Relaxed crystal structures

Sr6Bi3O2 (I4/mmm), relaxed in r2SCAN+rVV10:
{"group": "I4/mmm", "cell": {"a": 5.002, "c": 26.972}, "sites": [["Sr", "4e", 0, 0, 0.3065], ["Sr", "8g", 0, 0.5, 0.0858], ["Bi", "2a", 0, 0, 0], ["Bi", "4e", 0, 0, 0.1779], ["O", "4e", 0, 0, 0.3964]]}

Ca6Bi3O2 (I4/mmm), relaxed in r2SCAN+rVV10:
{"group": "I4/mmm", "cell": {"a": 4.703, "c": 25.599}, "sites": [["Ca", "4e", 0, 0, 0.3083], ["Ca", "8g", 0, 0.5, 0.0868], ["Bi", "2a", 0, 0, 0], ["Bi", "4e", 0, 0, 0.1802], ["O", "4e", 0, 0, 0.3974]]}

Sr6Sb3O2 (I4/mmm), relaxed in r2SCAN+rVV10:
{"group": "I4/mmm", "cell": {"a": 4.972, "c": 26.502}, "sites": [["Sr", "4e", 0, 0, 0.3056], ["Sr", "8g", 0, 0.5, 0.0851], ["Sb", "2a", 0, 0, 0], ["Sb", "4e", 0, 0, 0.1768], ["O", "4e", 0, 0, 0.3969]]}

Ba6Sb3O2 (I4/mmm), relaxed in r2SCAN+rVV10:
{"group": "I4/mmm", "cell": {"a": 5.273, "c": 27.961}, "sites": [["Ba", "4e", 0, 0, 0.3044], ["Ba", "8g", 0, 0.5, 0.0852], ["Sb", "2a", 0, 0, 0], ["Sb", "4e", 0, 0, 0.1744], ["O", "4e", 0, 0, 0.3947]]}

Ba6As3O2 (I4/mmm), relaxed in r2SCAN+rVV10:
{"group": "I4/mmm", "cell": {"a": 5.171, "c": 26.309}, "sites": [["Ba", "4e", 0, 0, 0.3008], ["Ba", "8g", 0, 0.5, 0.0835], ["As", "2a", 0, 0, 0], ["As", "4e", 0, 0, 0.1718], ["O", "4e", 0, 0, 0.3956]]}
